Relaxed structures: Pnma Ir3Si4(100) on P42/nmc ZrO2(001)

3 cells of Ir3Si4(100) on 5 of ZrO2(001), with [010] along [100]; the film is strained by +3.5% and −2.6% in the plane and +0.1% along its normal. The learned potential PET-MAD placed the film on the substrate, for up to three pairs of terminations. DFT then relaxed up to 6 Å on each side of the interface, with the rest of the substrate held and the rest of the film rigid, and the same atoms of each slab alone.

The interface (36 Ir, 70 O, 48 Si and 35 Zr atoms), relaxed in r2SCAN+rVV10:
189
Lattice="3.5958 0 0 0 17.9792 0 0 0 50.4" pbc="T T F"
O 1.779 0.008 6.833
O 1.779 3.603 6.833
O 1.779 7.199 6.833
O 1.779 10.795 6.833
O 1.779 14.391 6.833
Zr 1.781 1.804 7.781
Zr 1.781 5.4 7.781
Zr 1.781 8.995 7.781
Zr 1.781 12.591 7.781
Zr 1.781 16.187 7.781
O 3.58 1.808 8.718
O 3.58 5.404 8.718
O 3.58 9 8.718
O 3.58 12.596 8.718
O 3.58 16.191 8.718
O 1.781 0.009 9.45
O 1.781 3.605 9.45
O 1.781 7.201 9.45
O 1.781 10.796 9.45
O 1.781 14.392 9.45
Zr 3.577 0.001 10.421
Zr 3.577 3.597 10.421
Zr 3.577 7.193 10.421
Zr 3.577 10.789 10.421
Zr 3.577 14.385 10.421
O 3.589 1.799 11.426
O 3.589 5.395 11.426
O 3.589 8.991 11.426
O 3.589 12.587 11.426
O 3.589 16.183 11.426
O 1.796 0 12.031
O 1.796 3.596 12.031
O 1.796 7.192 12.031
O 1.796 10.788 12.031
O 1.796 14.384 12.031
Zr 1.798 1.798 13.04
Zr 1.798 5.394 13.04
Zr 1.798 8.99 13.04
Zr 1.798 12.585 13.04
Zr 1.798 16.181 13.04
O 0 1.798 14.081
O 0 5.394 14.081
O 0 8.99 14.081
O 0 12.585 14.081
O 0 16.181 14.081
O 1.798 0 14.6
O 1.798 3.596 14.6
O 1.798 7.192 14.6
O 1.798 10.787 14.6
O 1.798 14.383 14.6
Zr 0 0 15.641
Zr 0 3.596 15.641
Zr 0 7.192 15.641
Zr 0 10.787 15.641
Zr 0 14.383 15.641
O 0 1.798 16.682
O 0 5.394 16.682
O 0 8.99 16.682
O 0 12.585 16.682
O 0 16.181 16.682
O 1.798 0 17.2
O 1.798 3.596 17.2
O 1.798 7.192 17.2
O 1.798 10.787 17.2
O 1.798 14.383 17.2
Zr 1.798 1.798 18.241
Zr 1.798 5.394 18.241
Zr 1.798 8.99 18.241
Zr 1.798 12.585 18.241
Zr 1.798 16.181 18.241
O 0.011 1.786 19.247
O 0 5.387 19.266
O 3.584 8.982 19.293
O 3.59 12.612 19.273
O 0.003 16.18 19.27
O 1.743 10.782 19.744
O 1.783 3.604 19.818
O 1.784 17.959 19.815
O 1.776 7.202 19.851
O 1.789 14.401 19.877
Zr 0.02 3.639 20.814
Zr 3.542 10.757 20.808
Zr 0.02 17.954 20.797
Zr 0.008 7.219 20.877
Zr 0.024 14.406 20.878
O 3.132 1.799 21.714
O 3.303 5.408 21.817
O 3.333 12.601 21.842
O 3.294 16.189 21.83
O 3.343 8.986 21.918
O 1.529 10.793 22.287
O 1.288 3.629 22.596
O 1.462 7.125 22.589
O 1.228 17.962 22.596
O 1.467 14.495 22.684
Zr 1.769 1.8 23.302
Zr 1.824 12.465 23.398
Zr 1.569 8.999 23.53
Zr 0.808 5.484 23.615
Zr 0.8 16.169 23.649
O 3.548 1.879 24.287
O 0.043 13.094 24.312
O 2.563 16.807 24.504
O 2.597 5.021 24.552
O 2.088 10.81 24.671
Si 0.235 7.808 25.566
Si 0.277 1.824 25.934
Si 0.271 13.559 25.907
Si 2.322 4.903 26.346
Si 2.302 16.846 26.289
Si 2.141 10.783 26.387
Ir 0.491 15.559 27.048
Ir 2.118 1.097 27.192
Ir 0.506 3.653 27.241
Ir 2.165 7.15 27.169
Ir 0.351 9.5 27.227
Ir 2.099 13.075 27.253
Si 0.365 5.888 28.164
Si 0.318 11.723 28.184
Si 0.335 17.763 28.177
Si 2.188 2.888 28.932
Si 2.157 8.85 28.92
Si 2.172 14.855 28.912
Ir 0.369 16.149 29.936
Ir 2.159 0.564 30.015
Ir 0.376 4.192 29.991
Ir 2.15 6.564 30.029
Ir 0.363 10.156 30.003
Ir 2.154 12.547 30.044
Si 0.366 1.91 30.566
Si 0.354 7.89 30.577
Si 0.359 13.884 30.567
Si 2.167 4.689 31.581
Si 2.167 10.682 31.581
Si 2.167 16.675 31.581
Si 2.162 1.375 32.358
Si 2.162 7.368 32.358
Si 2.162 13.361 32.358
Ir 0.364 3.022 32.699
Ir 0.364 9.015 32.699
Ir 0.364 15.008 32.699
Ir 2.167 5.423 33.887
Ir 2.167 11.416 33.887
Ir 2.167 17.409 33.887
Si 0.368 1.077 34.232
Si 0.368 7.071 34.232
Si 0.368 13.063 34.232
Si 0.369 3.764 35.004
Si 0.369 9.757 35.004
Si 0.369 15.75 35.004
Si 2.165 0.556 36.009
Si 2.165 6.549 36.009
Si 2.165 12.543 36.009
Ir 0.367 1.902 36.562
Ir 2.168 4.267 36.623
Ir 0.367 7.895 36.562
Ir 2.168 10.26 36.623
Ir 0.367 13.888 36.562
Ir 2.168 16.253 36.623
Si 0.371 5.598 37.66
Si 0.371 11.591 37.66
Si 0.371 17.584 37.66
Si 2.17 2.601 38.364
Si 2.17 8.595 38.364
Si 2.17 14.588 38.364
Ir 0.371 1.276 39.387
Ir 2.169 4.907 39.44
Ir 0.371 7.269 39.387
Ir 2.169 10.9 39.44
Ir 0.371 13.262 39.387
Ir 2.169 16.893 39.44
Si 0.373 3.551 40.018
Si 0.373 9.544 40.018
Si 0.373 15.537 40.018
Si 2.169 0.818 41.031
Si 2.169 6.811 41.031
Si 2.169 12.804 41.031
Si 2.171 4.093 41.783
Si 2.171 10.086 41.783
Si 2.171 16.079 41.783
Ir 0.371 2.555 42.126
Ir 0.371 8.548 42.126
Ir 0.371 14.541 42.126
Ir 2.171 5.961 43.178
Ir 2.171 11.954 43.178
Ir 2.171 17.948 43.178
Si 0.374 4.52 43.558
Si 0.374 10.514 43.558
Si 0.374 16.507 43.558

The strained slab of Pnma Ir3Si4(100) alone (36 Ir and 48 Si atoms), relaxed in r2SCAN+rVV10:
84
Lattice="3.5958 0 0 0 17.9792 0 0 0 32" pbc="T T F"
Si 0.305 1.706 7.083
Si 0.305 7.699 7.083
Si 0.305 13.692 7.083
Si 2.103 4.862 7.917
Si 2.103 10.855 7.917
Si 2.103 16.848 7.917
Ir 2.103 1.162 8.558
Ir 0.305 3.555 8.592
Ir 2.103 7.155 8.557
Ir 0.305 9.549 8.591
Ir 2.103 13.148 8.557
Ir 0.305 15.541 8.592
Si 0.305 5.836 9.58
Si 0.305 11.829 9.58
Si 0.305 17.822 9.58
Si 2.103 2.899 10.286
Si 2.103 8.892 10.286
Si 2.103 14.885 10.286
Ir 2.103 0.601 11.416
Ir 0.306 4.217 11.375
Ir 2.103 6.594 11.415
Ir 0.306 10.21 11.375
Ir 2.103 12.587 11.416
Ir 0.306 16.203 11.375
Si 0.305 1.94 11.951
Si 0.305 7.934 11.951
Si 0.305 13.927 11.952
Si 2.105 4.713 12.967
Si 2.105 10.706 12.967
Si 2.105 16.699 12.967
Si 2.101 1.399 13.743
Si 2.101 7.393 13.743
Si 2.101 13.386 13.743
Ir 0.303 3.046 14.085
Ir 0.303 9.039 14.085
Ir 0.303 15.032 14.085
Ir 2.106 5.447 15.273
Ir 2.106 11.441 15.273
Ir 2.106 17.434 15.273
Si 0.306 1.102 15.618
Si 0.306 7.095 15.618
Si 0.306 13.088 15.618
Si 0.307 3.788 16.39
Si 0.307 9.781 16.39
Si 0.307 15.774 16.39
Si 2.104 0.581 17.395
Si 2.104 6.574 17.395
Si 2.104 12.567 17.395
Ir 0.305 1.927 17.948
Ir 0.305 7.92 17.948
Ir 0.305 13.913 17.948
Ir 2.107 4.291 18.009
Ir 2.107 10.284 18.009
Ir 2.107 16.277 18.009
Si 0.309 5.622 19.046
Si 0.309 11.615 19.046
Si 0.309 17.608 19.046
Si 2.109 2.626 19.75
Si 2.109 8.619 19.75
Si 2.109 14.612 19.75
Ir 0.309 1.301 20.773
Ir 2.108 4.931 20.826
Ir 0.309 7.294 20.773
Ir 2.108 10.924 20.826
Ir 0.309 13.287 20.773
Ir 2.108 16.917 20.826
Si 0.311 3.575 21.404
Si 0.311 9.569 21.404
Si 0.311 15.562 21.404
Si 2.108 0.842 22.416
Si 2.108 6.835 22.416
Si 2.108 12.828 22.416
Si 2.109 4.117 23.169
Si 2.109 10.11 23.169
Si 2.109 16.103 23.169
Ir 0.31 2.579 23.512
Ir 0.31 8.572 23.512
Ir 0.31 14.565 23.512
Ir 2.109 5.986 24.564
Ir 2.109 11.979 24.564
Ir 2.109 17.972 24.564
Si 0.312 4.545 24.944
Si 0.312 10.538 24.944
Si 0.312 16.531 24.944

The interface (36 Ir, 70 O, 48 Si and 35 Zr atoms), relaxed in r2SCAN+rVV10:
189
Lattice="3.5958 0 0 0 17.9792 0 0 0 50.4" pbc="T T F"
O 1.779 0.008 6.713
O 1.779 3.603 6.713
O 1.779 7.199 6.713
O 1.779 10.795 6.713
O 1.779 14.391 6.713
Zr 1.781 1.804 7.661
Zr 1.781 5.4 7.661
Zr 1.781 8.995 7.661
Zr 1.781 12.591 7.661
Zr 1.781 16.187 7.661
O 3.58 1.808 8.598
O 3.58 5.404 8.598
O 3.58 9 8.598
O 3.58 12.596 8.598
O 3.58 16.191 8.598
O 1.781 0.009 9.331
O 1.781 3.605 9.331
O 1.781 7.201 9.331
O 1.781 10.796 9.331
O 1.781 14.392 9.331
Zr 3.577 0.001 10.301
Zr 3.577 3.597 10.301
Zr 3.577 7.193 10.301
Zr 3.577 10.789 10.301
Zr 3.577 14.385 10.301
O 3.589 1.799 11.306
O 3.589 5.395 11.306
O 3.589 8.991 11.306
O 3.589 12.587 11.306
O 3.589 16.183 11.306
O 1.796 0 11.911
O 1.796 3.596 11.911
O 1.796 7.192 11.911
O 1.796 10.788 11.911
O 1.796 14.384 11.911
Zr 1.798 1.798 12.92
Zr 1.798 5.394 12.92
Zr 1.798 8.99 12.92
Zr 1.798 12.585 12.92
Zr 1.798 16.181 12.92
O 0 1.798 13.961
O 0 5.394 13.961
O 0 8.99 13.961
O 0 12.585 13.961
O 0 16.181 13.961
O 1.798 0 14.48
O 1.798 3.596 14.48
O 1.798 7.192 14.48
O 1.798 10.787 14.48
O 1.798 14.383 14.48
Zr 0 0 15.521
Zr 0 3.596 15.521
Zr 0 7.192 15.521
Zr 0 10.787 15.521
Zr 0 14.383 15.521
O 0 1.798 16.562
O 0 5.394 16.562
O 0 8.99 16.562
O 0 12.585 16.562
O 0 16.181 16.562
O 1.798 0 17.08
O 1.798 3.596 17.08
O 1.798 7.192 17.08
O 1.798 10.787 17.08
O 1.798 14.383 17.08
Zr 1.798 1.798 18.121
Zr 1.798 5.394 18.121
Zr 1.798 8.99 18.121
Zr 1.798 12.585 18.121
Zr 1.798 16.181 18.121
O 0.006 1.809 19.14
O 3.591 5.427 19.133
O 3.595 16.179 19.141
O 3.592 9.011 19.155
O 3.587 12.547 19.18
O 1.764 3.617 19.689
O 1.779 7.225 19.711
O 1.772 14.358 19.669
O 1.788 17.977 19.703
O 1.775 10.791 19.755
Zr 3.584 3.595 20.702
Zr 0.004 7.201 20.711
Zr 3.59 14.428 20.727
Zr 0.029 17.966 20.698
Zr 3.581 10.831 20.755
O 3.368 5.404 21.644
O 3.17 1.781 21.651
O 3.349 16.209 21.657
O 3.405 9.02 21.756
O 3.458 12.608 21.849
O 1.574 14.537 22.286
O 1.385 3.577 22.405
O 1.509 7.164 22.416
O 1.637 10.823 22.442
O 1.229 17.966 22.519
Zr 1.784 1.741 23.278
Zr 1.755 8.991 23.294
Zr 1.744 12.749 23.307
Zr 1.001 5.367 23.408
Zr 0.717 16.097 23.553
O 0.007 13.954 24.106
O 3.574 2.184 24.244
O 2.791 5.058 24.272
O 3.537 8.535 24.262
O 2.493 16.535 24.344
Si 0.046 13.413 25.73
Si 0.134 1.467 25.793
Si 0.22 7.689 25.766
Ir 2.044 6.188 26.049
Ir 1.834 11.966 26.027
Ir 1.946 17.969 26.042
Ir 0.119 15.37 27.242
Ir 0.144 3.366 27.301
Ir 0.213 9.487 27.324
Si 1.903 13.816 27.534
Si 1.929 1.82 27.577
Si 1.981 7.92 27.613
Si 1.949 5.201 28.265
Si 1.958 11.173 28.327
Si 1.93 17.136 28.301
Si 0.136 14.401 29.326
Si 0.148 2.408 29.364
Si 0.162 8.425 29.365
Ir 1.945 1.057 29.931
Ir 1.958 7.068 29.936
Ir 1.938 13.062 29.923
Ir 0.16 4.691 29.993
Ir 0.141 10.7 30.026
Ir 0.142 16.671 29.987
Si 1.95 3.383 30.99
Si 1.946 9.376 31.006
Si 1.938 15.358 30.986
Si 0.147 0.389 31.72
Si 0.147 6.382 31.72
Si 0.147 12.375 31.72
Ir 1.944 1.725 32.762
Ir 0.149 4.087 32.817
Ir 1.944 7.718 32.762
Ir 0.149 10.08 32.817
Ir 1.944 13.711 32.762
Ir 0.149 16.073 32.817
Si 1.947 5.43 33.376
Si 1.947 11.423 33.376
Si 1.947 17.416 33.376
Si 0.15 2.231 34.375
Si 0.15 8.224 34.375
Si 0.15 14.217 34.375
Si 0.145 4.91 35.152
Si 0.145 10.903 35.152
Si 0.145 16.896 35.152
Ir 1.943 0.564 35.493
Ir 1.943 6.557 35.493
Ir 1.943 12.55 35.493
Ir 0.15 2.965 36.681
Ir 0.15 8.958 36.681
Ir 0.15 14.951 36.681
Si 1.947 4.612 37.026
Si 1.947 10.605 37.026
Si 1.947 16.598 37.026
Si 1.947 1.305 37.798
Si 1.947 7.298 37.798
Si 1.947 13.291 37.798
Si 0.148 4.084 38.816
Si 0.148 10.077 38.816
Si 0.148 16.07 38.816
Ir 0.148 1.803 39.379
Ir 1.944 5.426 39.353
Ir 0.148 7.796 39.379
Ir 1.944 11.419 39.353
Ir 0.148 13.789 39.379
Ir 1.944 17.412 39.353
Si 1.949 3.128 40.472
Si 1.949 9.121 40.472
Si 1.949 15.114 40.472
Si 0.15 0.195 41.188
Si 0.15 6.187 41.188
Si 0.15 12.181 41.188
Ir 0.151 2.484 42.178
Ir 1.947 4.864 42.202
Ir 0.151 8.477 42.178
Ir 1.947 10.857 42.202
Ir 0.151 14.47 42.178
Ir 1.947 16.85 42.202
Si 1.949 1.159 42.842
Si 1.949 7.152 42.842
Si 1.949 13.145 42.842
Si 0.148 4.278 43.709
Si 0.148 10.271 43.709
Si 0.148 16.265 43.709

The strained slab of Pnma Ir3Si4(100) alone (36 Ir and 48 Si atoms), relaxed in r2SCAN+rVV10:
84
Lattice="3.5958 0 0 0 17.9792 0 0 0 32" pbc="T T F"
Si 0.068 1.506 7.031
Si 0.068 7.499 7.031
Si 0.068 13.492 7.031
Ir 1.865 0.08 7.412
Ir 1.866 6.073 7.412
Ir 1.865 12.066 7.411
Ir 0.068 3.45 8.502
Ir 0.068 9.443 8.502
Ir 0.068 15.436 8.502
Si 1.866 1.915 8.823
Si 1.866 7.908 8.823
Si 1.866 13.901 8.822
Si 1.866 5.19 9.553
Si 1.866 11.183 9.553
Si 1.866 17.176 9.553
Si 0.068 2.46 10.581
Si 0.068 8.453 10.581
Si 0.068 14.446 10.581
Ir 1.866 1.116 11.162
Ir 0.068 4.734 11.229
Ir 1.866 7.109 11.162
Ir 0.068 10.727 11.229
Ir 1.866 13.102 11.162
Ir 0.068 16.721 11.229
Si 1.866 3.419 12.229
Si 1.866 9.412 12.229
Si 1.866 15.405 12.229
Si 0.068 0.431 12.953
Si 0.068 6.424 12.953
Si 0.068 12.417 12.953
Ir 1.865 1.767 13.995
Ir 0.07 4.128 14.05
Ir 1.865 7.76 13.995
Ir 0.07 10.121 14.05
Ir 1.865 13.753 13.995
Ir 0.07 16.114 14.05
Si 1.868 5.472 14.609
Si 1.868 11.465 14.609
Si 1.868 17.458 14.609
Si 0.071 2.272 15.608
Si 0.071 8.265 15.608
Si 0.071 14.258 15.608
Si 0.066 4.952 16.385
Si 0.066 10.945 16.385
Si 0.066 16.938 16.385
Ir 1.864 0.605 16.726
Ir 1.864 6.598 16.726
Ir 1.864 12.591 16.726
Ir 0.071 3.007 17.914
Ir 0.071 9 17.914
Ir 0.071 14.993 17.914
Si 1.868 4.654 18.259
Si 1.868 10.647 18.259
Si 1.868 16.64 18.259
Si 1.868 1.347 19.031
Si 1.868 7.34 19.031
Si 1.868 13.333 19.031
Si 0.069 4.125 20.049
Si 0.069 10.119 20.049
Si 0.069 16.112 20.049
Ir 0.069 1.845 20.611
Ir 1.865 5.468 20.586
Ir 0.069 7.838 20.611
Ir 1.865 11.461 20.586
Ir 0.069 13.831 20.611
Ir 1.865 17.454 20.586
Si 1.87 3.17 21.705
Si 1.87 9.163 21.705
Si 1.87 15.156 21.705
Si 0.071 0.236 22.421
Si 0.071 6.229 22.421
Si 0.071 12.222 22.421
Ir 0.072 2.526 23.411
Ir 1.868 4.906 23.435
Ir 0.072 8.519 23.411
Ir 1.868 10.899 23.435
Ir 0.072 14.512 23.411
Ir 1.868 16.892 23.435
Si 1.87 1.201 24.075
Si 1.87 7.194 24.075
Si 1.87 13.187 24.075
Si 0.069 4.32 24.942
Si 0.069 10.313 24.942
Si 0.069 16.306 24.942

The interface (36 Ir, 70 O, 48 Si and 35 Zr atoms), relaxed in r2SCAN+rVV10:
189
Lattice="3.5958 0 0 0 17.9792 0 0 0 50.4" pbc="T T F"
O 1.779 0.008 6.835
O 1.779 3.603 6.835
O 1.779 7.199 6.835
O 1.779 10.795 6.835
O 1.779 14.391 6.835
Zr 1.781 1.804 7.783
Zr 1.781 5.4 7.783
Zr 1.781 8.995 7.783
Zr 1.781 12.591 7.783
Zr 1.781 16.187 7.783
O 3.58 1.808 8.72
O 3.58 5.404 8.72
O 3.58 9 8.72
O 3.58 12.596 8.72
O 3.58 16.191 8.72
O 1.781 0.009 9.452
O 1.781 3.605 9.452
O 1.781 7.201 9.452
O 1.781 10.796 9.452
O 1.781 14.392 9.452
Zr 3.577 0.001 10.422
Zr 3.577 3.597 10.422
Zr 3.577 7.193 10.422
Zr 3.577 10.789 10.422
Zr 3.577 14.385 10.422
O 3.589 1.799 11.428
O 3.589 5.395 11.428
O 3.589 8.991 11.428
O 3.589 12.587 11.428
O 3.589 16.183 11.428
O 1.796 0 12.032
O 1.796 3.596 12.032
O 1.796 7.192 12.032
O 1.796 10.788 12.032
O 1.796 14.384 12.032
Zr 1.798 1.798 13.042
Zr 1.798 5.394 13.042
Zr 1.798 8.99 13.042
Zr 1.798 12.585 13.042
Zr 1.798 16.181 13.042
O 0 1.798 14.083
O 0 5.394 14.083
O 0 8.99 14.083
O 0 12.585 14.083
O 0 16.181 14.083
O 1.798 0 14.601
O 1.798 3.596 14.601
O 1.798 7.192 14.601
O 1.798 10.787 14.601
O 1.798 14.383 14.601
Zr 0 0 15.643
Zr 0 3.596 15.643
Zr 0 7.192 15.643
Zr 0 10.787 15.643
Zr 0 14.383 15.643
O 0 1.798 16.684
O 0 5.394 16.684
O 0 8.99 16.684
O 0 12.585 16.684
O 0 16.181 16.684
O 1.798 0 17.202
O 1.798 3.596 17.202
O 1.798 7.192 17.202
O 1.798 10.787 17.202
O 1.798 14.383 17.202
Zr 1.798 1.798 18.243
Zr 1.798 5.394 18.243
Zr 1.798 8.99 18.243
Zr 1.798 12.585 18.243
Zr 1.798 16.181 18.243
O 3.595 16.163 19.247
O 3.595 1.821 19.29
O 3.595 5.439 19.264
O 3.595 8.973 19.285
O 3.595 12.579 19.267
O 1.797 0.02 19.829
O 1.796 10.775 19.817
O 1.796 14.366 19.78
O 1.797 3.626 19.853
O 1.797 7.213 19.859
Zr 0 7.223 20.838
Zr 3.595 14.358 20.774
Zr 0 0.075 20.879
Zr 0.001 3.57 20.892
Zr 3.595 10.798 20.876
O 3.585 12.609 21.828
O 3.586 16.163 21.786
O 3.588 1.823 21.899
O 3.588 5.435 21.867
O 3.587 8.973 21.92
O 1.785 10.856 22.406
O 1.786 14.369 22.393
O 1.785 0.019 22.463
O 1.785 3.552 22.513
O 1.786 7.223 22.568
Zr 1.784 16.163 23.265
Zr 1.782 5.391 23.381
Zr 1.788 12.636 23.448
Zr 1.782 9.066 23.479
Zr 1.776 1.793 23.667
O 3.58 10.065 24.123
O 3.58 4.729 24.204
O 3.582 16.522 24.202
O 3.575 1.212 24.417
O 3.585 12.82 24.362
Si 3.578 4.166 25.79
Si 3.579 10.077 25.779
Si 3.579 16.136 25.824
Ir 3.579 12.486 26.543
Ir 3.578 0.588 26.611
Ir 1.78 2.945 26.596
Ir 1.781 8.893 26.565
Ir 1.781 14.915 26.614
Ir 3.578 6.557 26.664
Si 1.78 5.258 27.126
Si 1.781 11.185 27.107
Si 1.78 17.25 27.123
Si 3.578 2.463 28.218
Si 3.578 8.429 28.228
Si 3.579 14.393 28.194
Si 3.577 5.765 28.949
Si 3.578 11.761 28.915
Si 3.578 17.788 28.929
Ir 1.779 4.141 29.323
Ir 1.779 10.132 29.301
Ir 1.779 16.17 29.306
Ir 3.577 1.726 30.49
Ir 3.577 7.725 30.498
Ir 3.577 13.703 30.476
Si 1.78 0.074 30.829
Si 1.78 6.062 30.827
Si 1.78 12.048 30.819
Si 1.778 3.396 31.602
Si 1.778 9.389 31.602
Si 1.778 15.382 31.602
Si 3.578 0.61 32.601
Si 3.578 6.603 32.601
Si 3.578 12.596 32.601
Ir 3.575 2.892 33.219
Ir 1.781 5.257 33.159
Ir 3.575 8.885 33.219
Ir 1.781 11.25 33.159
Ir 3.575 14.878 33.219
Ir 1.781 17.244 33.159
Si 1.776 1.561 34.257
Si 1.776 7.554 34.257
Si 1.776 13.547 34.257
Si 3.573 4.559 34.961
Si 3.573 10.552 34.961
Si 3.573 16.545 34.961
Ir 1.775 5.894 36.003
Ir 1.775 11.887 36.003
Ir 1.775 17.881 36.003
Ir 3.575 2.263 36.058
Ir 3.575 8.256 36.058
Ir 3.575 14.249 36.058
Si 1.777 3.606 36.617
Si 1.777 9.6 36.617
Si 1.777 15.593 36.617
Si 3.576 0.407 37.616
Si 3.576 6.4 37.616
Si 3.576 12.393 37.616
Si 3.571 3.086 38.393
Si 3.571 9.079 38.393
Si 3.571 15.072 38.393
Ir 1.773 4.736 38.733
Ir 1.773 10.729 38.733
Ir 1.773 16.722 38.733
Ir 3.574 1.192 39.9
Ir 3.574 7.186 39.9
Ir 3.574 13.179 39.9
Si 1.776 2.801 40.303
Si 1.776 8.794 40.303
Si 1.776 14.787 40.303
Si 1.774 5.487 41.026
Si 1.774 11.48 41.026
Si 1.774 17.474 41.026
Si 3.573 2.276 42.135
Si 3.573 8.269 42.135
Si 3.573 14.262 42.135
Ir 1.775 3.599 42.554
Ir 3.57 5.953 42.563
Ir 1.775 9.592 42.554
Ir 3.57 11.946 42.563
Ir 1.775 15.585 42.554
Ir 3.57 17.939 42.563
Si 1.778 1.208 43.534
Si 1.778 7.201 43.534
Si 1.778 13.194 43.534

The strained slab of Pnma Ir3Si4(100) alone (36 Ir and 48 Si atoms), relaxed in r2SCAN+rVV10:
84
Lattice="3.5958 0 0 0 17.9792 0 0 0 32" pbc="T T F"
Si 3.564 4.1 7.066
Si 3.564 10.093 7.066
Si 3.564 16.086 7.066
Ir 3.564 0.495 8.082
Ir 1.766 2.863 8.06
Ir 3.564 6.488 8.082
Ir 1.766 8.856 8.06
Ir 3.564 12.482 8.082
Ir 1.766 14.849 8.06
Si 1.766 5.165 8.453
Si 1.766 11.158 8.453
Si 1.766 17.152 8.453
Si 3.564 2.403 9.591
Si 3.564 8.396 9.591
Si 3.564 14.389 9.591
Si 3.564 5.696 10.325
Si 3.564 11.689 10.325
Si 3.564 17.683 10.325
Ir 1.766 4.087 10.707
Ir 1.767 10.08 10.707
Ir 1.766 16.073 10.707
Ir 3.564 1.643 11.87
Ir 3.564 7.636 11.87
Ir 3.564 13.629 11.87
Si 1.767 0.006 12.209
Si 1.767 5.999 12.209
Si 1.767 11.992 12.209
Si 1.766 3.339 12.991
Si 1.766 9.332 12.991
Si 1.766 15.325 12.991
Si 3.566 0.553 13.991
Si 3.566 6.546 13.991
Si 3.566 12.539 13.991
Ir 1.769 5.2 14.549
Ir 1.769 11.194 14.549
Ir 1.769 17.187 14.549
Ir 3.563 2.835 14.608
Ir 3.563 8.828 14.608
Ir 3.563 14.821 14.608
Si 1.764 1.504 15.646
Si 1.764 7.497 15.646
Si 1.764 13.49 15.646
Si 3.561 4.502 16.351
Si 3.561 10.495 16.351
Si 3.561 16.488 16.351
Ir 3.562 2.206 17.448
Ir 1.762 5.838 17.392
Ir 3.562 8.199 17.448
Ir 1.762 11.831 17.392
Ir 3.562 14.192 17.448
Ir 1.762 17.824 17.392
Si 1.765 3.55 18.007
Si 1.765 9.543 18.007
Si 1.765 15.536 18.007
Si 3.563 0.35 19.006
Si 3.563 6.343 19.006
Si 3.563 12.336 19.006
Si 3.559 3.03 19.783
Si 3.559 9.023 19.783
Si 3.559 15.016 19.783
Ir 1.761 4.679 20.122
Ir 1.761 10.672 20.122
Ir 1.761 16.665 20.122
Ir 3.562 1.136 21.29
Ir 3.562 7.129 21.29
Ir 3.562 13.122 21.29
Si 1.764 2.744 21.692
Si 1.764 8.737 21.692
Si 1.764 14.73 21.692
Si 1.762 5.431 22.416
Si 1.762 11.424 22.416
Si 1.762 17.417 22.416
Si 3.561 2.219 23.524
Si 3.561 8.212 23.524
Si 3.561 14.205 23.524
Ir 1.763 3.542 23.944
Ir 1.763 9.535 23.944
Ir 1.763 15.528 23.944
Ir 3.558 5.896 23.952
Ir 3.558 11.889 23.952
Ir 3.558 17.882 23.952
Si 1.766 1.151 24.924
Si 1.766 7.144 24.924
Si 1.766 13.137 24.924
